Relaxed point defects in VMoC (P3m1)

Each is one defect in a periodic cell, named by the atoms that it adds and removes. Nearby atoms may have rearranged, and its site needn't be the most stable one. Unless it was free, the lattice is the bulk crystal's, which may come from another functional.

O in place of one C atom (C23Mo24OV24), relaxed in r2SCAN:
72
Lattice="8.9108 5.1446 0 -8.9108 5.1446 0 29.7026 0 9.123" pbc="T T T"
V -4.447 2.576 0.002
V -1.47 2.567 0.014
V 4.447 2.569 0.014
V -2.965 5.142 0.002
V 5.943 5.142 0.002
V 0.007 5.151 0.002
V 2.97 5.15 0.002
V -1.487 7.719 0.002
V 1.49 7.732 0.014
Mo 10.4 4.255 2.246
Mo 8.884 6.878 2.245
Mo 11.913 6.879 2.246
Mo 5.938 1.715 2.266
Mo 8.915 1.722 2.266
Mo 1.488 4.289 2.269
Mo 4.454 4.285 2.265
Mo 7.429 4.289 2.27
Mo 13.369 4.289 2.269
Mo 2.973 6.867 2.265
Mo 5.949 6.859 2.265
Mo 7.433 9.43 2.266
C 10.399 0.86 3.496
C 5.943 3.431 3.497
C 8.915 3.426 3.496
C 11.884 3.426 3.496
C 14.855 3.431 3.496
C 4.459 6.004 3.494
C 7.425 6.007 3.496
C 13.374 6.007 3.496
C 16.34 6.004 3.495
C 8.909 8.579 3.496
C 11.889 8.579 3.496
O 10.4 6.004 3.597
V 14.855 0.004 4.561
V 13.367 2.573 4.561
V 16.336 2.577 4.567
V 19.309 2.603 4.57
V 8.89 5.131 4.57
V 11.91 5.133 4.57
V 14.854 5.149 4.562
V 17.823 5.145 4.563
V 20.797 5.145 4.561
V 13.373 7.721 4.567
V 16.342 7.718 4.563
V 19.31 7.714 4.567
Mo 20.797 1.718 6.831
Mo 23.766 1.721 6.828
Mo 16.336 4.288 6.828
Mo 19.309 4.284 6.82
Mo 22.284 4.289 6.826
Mo 25.256 4.291 6.82
Mo 28.221 4.288 6.831
Mo 17.829 6.859 6.828
Mo 20.794 6.859 6.826
Mo 23.764 6.865 6.826
Mo 26.735 6.862 6.831
Mo 22.276 9.437 6.82
C 25.251 0.859 8.059
C 20.795 3.432 8.059
C 23.768 3.433 8.06
C 26.739 3.43 8.058
C 29.707 3.432 8.059
C 19.31 6.002 8.06
C 22.281 6.004 8.054
C 25.251 6.003 8.059
C 28.221 6.004 8.062
C 31.192 6.007 8.058
C 23.764 8.578 8.06
C 26.733 8.575 8.058
V 31.192 2.576 9.119
V 20.794 5.146 9.119
V 23.767 5.145 9.119

One interstitial He atom (C18HeMo18V18), relaxed in r2SCAN with the lattice free:
55
Lattice="4.4636 7.731 0 8.9272 0 0 -22.318 -12.8851 -9.1634" pbc="T T T"
Mo -14.904 -8.611 -6.906
Mo -11.924 -8.607 -6.916
Mo -8.958 -8.607 -6.915
Mo -13.41 -6.033 -6.915
Mo -10.441 -6.035 -6.914
Mo -7.471 -6.032 -6.915
Mo -11.927 -3.464 -6.915
Mo -8.954 -3.464 -6.915
Mo -5.977 -3.458 -6.898
C -11.925 -6.892 -5.679
C -8.956 -6.891 -5.679
C -5.977 -6.925 -5.699
C -10.441 -4.32 -5.679
C -7.467 -4.318 -5.676
C -4.487 -4.318 -5.677
C -8.981 -1.723 -5.699
C -5.978 -1.737 -5.677
C -2.973 -1.723 -5.699
V -5.977 -5.29 -4.655
V -7.564 -2.541 -4.655
V -4.39 -2.541 -4.656
V -8.952 -5.175 -4.606
V -3.003 -5.175 -4.606
V -1.514 -2.608 -4.597
V -5.977 -0.023 -4.606
V -3.01 -0.016 -4.597
V -0.017 -0.016 -4.597
He -5.972 -3.455 -3.973
Mo -1.514 -0.881 -2.326
Mo 1.464 -0.887 -2.326
Mo 4.435 -0.887 -2.326
Mo -0.03 1.702 -2.326
Mo 2.95 1.697 -2.329
Mo 5.931 1.702 -2.326
Mo 1.455 4.275 -2.326
Mo 4.445 4.275 -2.326
Mo 7.414 4.273 -2.163
C 1.462 0.837 -1.1
C 4.439 0.837 -1.1
C 7.414 0.832 -1.091
C 2.95 3.415 -1.1
C 4.433 5.994 -1.091
C 10.394 5.994 -1.091
C 5.904 3.402 -1.042
C 8.923 3.402 -1.042
C 7.413 6.016 -1.042
V -0.025 -0.021 -0.024
V 2.95 -0.016 -0.016
V 5.925 -0.021 -0.024
V 7.414 2.536 0
V 1.467 2.553 -0.016
V 4.433 2.553 -0.016
V 2.95 5.131 -0.024
V 5.909 5.142 0
V 8.918 5.142 0

One interstitial N atom (C24Mo24NV24), relaxed in r2SCAN with the lattice free:
73
Lattice="0 0 9.1606 8.9114 5.145 0 -8.9114 5.145 0" pbc="T T T"
N -7.425 5.997 1.097
Mo -2.96 1.712 2.268
Mo 0.01 1.704 2.284
Mo -7.425 4.291 2.284
Mo -4.444 4.276 2.267
Mo -1.482 4.273 2.268
Mo 1.487 4.293 2.267
Mo 4.455 4.273 2.268
Mo -5.948 6.849 2.284
Mo -2.978 6.857 2.268
Mo 0.008 6.86 2.268
Mo 2.965 6.86 2.268
Mo -1.493 9.421 2.267
C -2.973 3.426 3.506
C -0.003 3.43 3.507
C 2.977 3.43 3.507
C -4.447 5.998 3.507
C -1.484 5.997 3.493
C 1.487 5.992 3.506
C 4.457 5.997 3.493
C 7.421 5.998 3.507
C -2.965 8.571 3.506
C -0.001 8.562 3.507
C 2.974 8.562 3.507
C -7.425 5.997 3.651
V -1.491 2.571 4.582
V 1.487 2.583 4.594
V -5.925 5.131 4.594
V -2.964 5.14 4.574
V -0.002 5.143 4.574
V 2.975 5.143 4.574
V 5.938 5.14 4.574
V -4.447 7.716 4.582
V -1.485 7.707 4.574
V 1.487 7.703 4.582
V 4.459 7.707 4.574
V -0.013 10.276 4.594
Mo -0.028 1.726 6.808
Mo -4.451 4.28 6.846
Mo -1.491 4.29 6.849
Mo 1.487 4.286 6.846
Mo 4.465 4.29 6.849
Mo -0.002 6.844 6.849
Mo 2.975 6.844 6.849
Mo -5.91 6.871 6.808
Mo -2.958 6.857 6.849
Mo 5.932 6.857 6.849
Mo -1.487 9.425 6.846
Mo 1.487 9.393 6.808
C -7.425 5.997 7.869
C -2.972 3.426 8.085
C -0.005 3.428 8.074
C 2.979 3.428 8.074
C -4.447 6.001 8.074
C -1.484 5.997 8.095
C 1.487 5.993 8.085
C 4.457 5.997 8.095
C 7.421 6.001 8.074
C -2.966 8.571 8.085
C 0.002 8.561 8.074
C 2.972 8.561 8.074
V 1.487 2.53 9.108
V -8.878 5.158 9.108
V -5.971 5.158 9.108
V -1.491 2.571 9.15
V -2.977 5.141 9.155
V 0.004 5.131 9.155
V 2.969 5.131 9.155
V 5.951 5.141 9.155
V -4.446 7.716 9.15
V -1.478 7.718 9.155
V 1.487 7.703 9.15
V 4.452 7.718 9.155

One interstitial F atom (C24FMo24V24), relaxed in r2SCAN with the lattice free:
73
Lattice="0 0 9.184 8.9372 5.1599 0 -8.9371 5.1599 0" pbc="T T T"
F -7.446 4.311 0.631
Mo -2.97 1.726 2.269
Mo 0.003 1.732 2.293
Mo 2.979 1.732 2.293
Mo -4.467 4.309 2.293
Mo -1.488 4.311 2.26
Mo 1.491 4.319 2.269
Mo 4.47 4.311 2.26
Mo 7.449 4.309 2.293
Mo -2.985 6.886 2.269
Mo 0 6.891 2.293
Mo 2.983 6.891 2.293
Mo -7.446 4.311 2.561
C -1.499 0.877 3.518
C -2.975 3.45 3.501
C 0 3.453 3.501
C 2.982 3.453 3.501
C 5.957 3.45 3.501
C -4.456 6.037 3.518
C -1.49 6.028 3.501
C 1.491 6.018 3.518
C 4.472 6.028 3.501
C 1.491 0.898 3.597
C -5.933 3.437 3.597
C -0.022 8.597 3.597
V -0.037 0.033 4.634
V -4.451 2.581 4.579
V -1.491 2.6 4.576
V 1.491 2.609 4.579
V 4.473 2.6 4.576
V -5.918 5.192 4.634
V -2.967 5.168 4.576
V -0.005 5.163 4.576
V 2.987 5.163 4.576
V 5.95 5.168 4.576
V -1.504 7.741 4.579
V 1.491 7.706 4.634
Mo -2.992 1.739 6.862
Mo -0.013 1.742 6.859
Mo 2.995 1.742 6.859
Mo -7.446 4.311 6.868
Mo -4.45 4.317 6.859
Mo -1.488 4.311 6.86
Mo 1.491 4.294 6.862
Mo 4.47 4.311 6.86
Mo 7.432 4.317 6.859
Mo -2.963 6.899 6.862
Mo -0.001 6.872 6.859
Mo 2.983 6.872 6.859
C -1.552 0.908 8.06
C 1.491 0.893 8.063
C -5.937 3.439 8.063
C -0.005 3.446 8.099
C 2.987 3.446 8.099
C -2.978 3.459 8.099
C 5.96 3.459 8.099
C -1.481 6.027 8.099
C 1.491 5.956 8.06
C 4.463 6.027 8.099
C -4.403 6.068 8.06
C -0.018 8.599 8.063
V -0.118 0.08 9.102
V -5.837 5.24 9.102
V 1.491 7.612 9.102
V -4.478 2.597 9.168
V -1.503 2.601 9.169
V 1.491 2.578 9.168
V 4.486 2.601 9.169
V -2.96 5.179 9.169
V 0 5.152 9.169
V 2.982 5.152 9.169
V 5.943 5.179 9.169
V -1.477 7.757 9.168

One interstitial O atom (C24Mo24OV24), relaxed in r2SCAN with the lattice free:
73
Lattice="0 0 9.1855 8.932 5.1569 0 -8.932 5.1569 0" pbc="T T T"
O 0.002 1.715 0.652
Mo -4.458 4.29 2.268
Mo -1.49 4.307 2.295
Mo 1.493 4.307 2.295
Mo 4.461 4.29 2.268
Mo -5.94 6.868 2.295
Mo -2.976 6.872 2.269
Mo 0.002 6.88 2.268
Mo 2.979 6.872 2.269
Mo 5.944 6.868 2.295
Mo -1.497 9.442 2.295
Mo 1.5 9.442 2.295
Mo 0.002 1.715 2.514
C -2.986 3.441 3.517
C 2.99 3.441 3.517
C -4.461 6.013 3.507
C -1.489 6.016 3.507
C 1.492 6.016 3.507
C 4.464 6.013 3.507
C -2.977 8.588 3.507
C 0.002 8.579 3.517
C 2.98 8.588 3.507
C 0.002 3.459 3.585
C -7.42 6 3.585
C 7.423 6 3.585
V -1.521 2.594 4.622
V 1.524 2.594 4.622
V -5.94 5.146 4.579
V 5.943 5.146 4.579
V -2.984 5.161 4.581
V 0.002 5.169 4.579
V 2.987 5.161 4.581
V -4.454 7.735 4.581
V -1.49 7.721 4.581
V 1.493 7.721 4.581
V 4.457 7.735 4.581
V 0.002 10.271 4.622
Mo 0.002 1.715 6.826
Mo -4.477 4.301 6.863
Mo -1.505 4.303 6.866
Mo 1.508 4.303 6.866
Mo 4.48 4.301 6.863
Mo -5.937 6.883 6.866
Mo -2.976 6.872 6.868
Mo 0.002 6.858 6.863
Mo 2.979 6.872 6.868
Mo 5.94 6.883 6.866
Mo -1.486 9.431 6.866
Mo 1.489 9.431 6.866
C 0.002 3.467 8.031
C -7.414 5.997 8.031
C 7.417 5.997 8.031
C -3.027 3.464 8.073
C 3.03 3.464 8.073
C -4.462 6.018 8.105
C -1.493 6.012 8.105
C 1.496 6.012 8.105
C 4.465 6.018 8.105
C 0.002 8.532 8.073
C -2.972 8.587 8.105
C 2.975 8.587 8.105
V -1.516 2.592 9.114
V 1.519 2.592 9.115
V 0.002 10.277 9.115
V -4.468 2.582 9.174
V 4.471 2.582 9.174
V -5.952 5.153 9.168
V -2.984 5.153 9.174
V 0.002 5.154 9.168
V 2.987 5.153 9.174
V 5.955 5.153 9.168
V -1.483 7.725 9.174
V 1.486 7.725 9.174

One interstitial B atom (BC24Mo24V24), relaxed in r2SCAN with the lattice free:
73
Lattice="0 0 9.1141 8.9392 5.1611 0 -8.9392 5.1611 0" pbc="T T T"
Mo -4.466 4.297 2.221
Mo -1.486 4.301 2.217
Mo 1.49 4.304 2.221
Mo 4.466 4.301 2.217
Mo -2.98 6.876 2.217
Mo -0.003 6.882 2.217
Mo 2.983 6.882 2.217
Mo 5.96 6.876 2.217
Mo -1.494 9.458 2.221
Mo -0.001 1.719 2.257
Mo -5.959 6.88 2.257
Mo 1.49 9.46 2.257
C -2.974 3.436 3.444
C -1.49 6.02 3.437
C 1.49 6.026 3.444
C 4.47 6.02 3.437
C -2.985 8.597 3.444
C -0.015 3.461 3.451
C 2.995 3.461 3.451
C -4.444 6.022 3.451
C 7.423 6.022 3.451
C -0.011 8.577 3.451
C 2.991 8.577 3.451
B -7.449 6.02 3.619
V -1.513 2.593 4.523
V -2.959 5.157 4.514
V -0.009 5.179 4.514
V 2.988 5.179 4.514
V 5.938 5.157 4.514
V -1.502 7.723 4.514
V 1.49 7.713 4.523
V 4.482 7.723 4.514
V -4.446 7.754 4.523
V 1.49 2.746 4.555
V -5.815 5.076 4.555
V -0.145 10.237 4.555
C -7.449 6.02 5.336
Mo -2.973 1.723 6.784
Mo 0.026 1.704 6.785
Mo -7.449 4.33 6.785
Mo -4.462 4.295 6.789
Mo -1.491 4.292 6.784
Mo 1.49 4.308 6.789
Mo 4.47 4.292 6.784
Mo -5.986 6.865 6.785
Mo -2.986 6.884 6.784
Mo 0.007 6.883 6.784
Mo 2.973 6.883 6.784
Mo -1.497 9.456 6.789
C -2.971 3.434 8.017
C 0 3.44 8.017
C 2.98 3.44 8.017
C -4.469 6.019 8.017
C -1.49 6.02 8.002
C 1.49 6.03 8.017
C 4.47 6.02 8.002
C 7.448 6.019 8.017
C -2.989 8.595 8.017
C -0.001 8.6 8.017
C 2.981 8.6 8.017
C -7.449 6.02 8.111
V -1.488 2.578 9.088
V 1.49 2.589 9.096
V -5.951 5.155 9.096
V -2.975 5.161 9.074
V -0.003 5.163 9.074
V 2.983 5.163 9.074
V 5.955 5.161 9.074
V -4.472 7.739 9.088
V -1.491 7.736 9.074
V 1.49 7.743 9.088
V 4.471 7.736 9.074
V -0.008 10.316 9.096
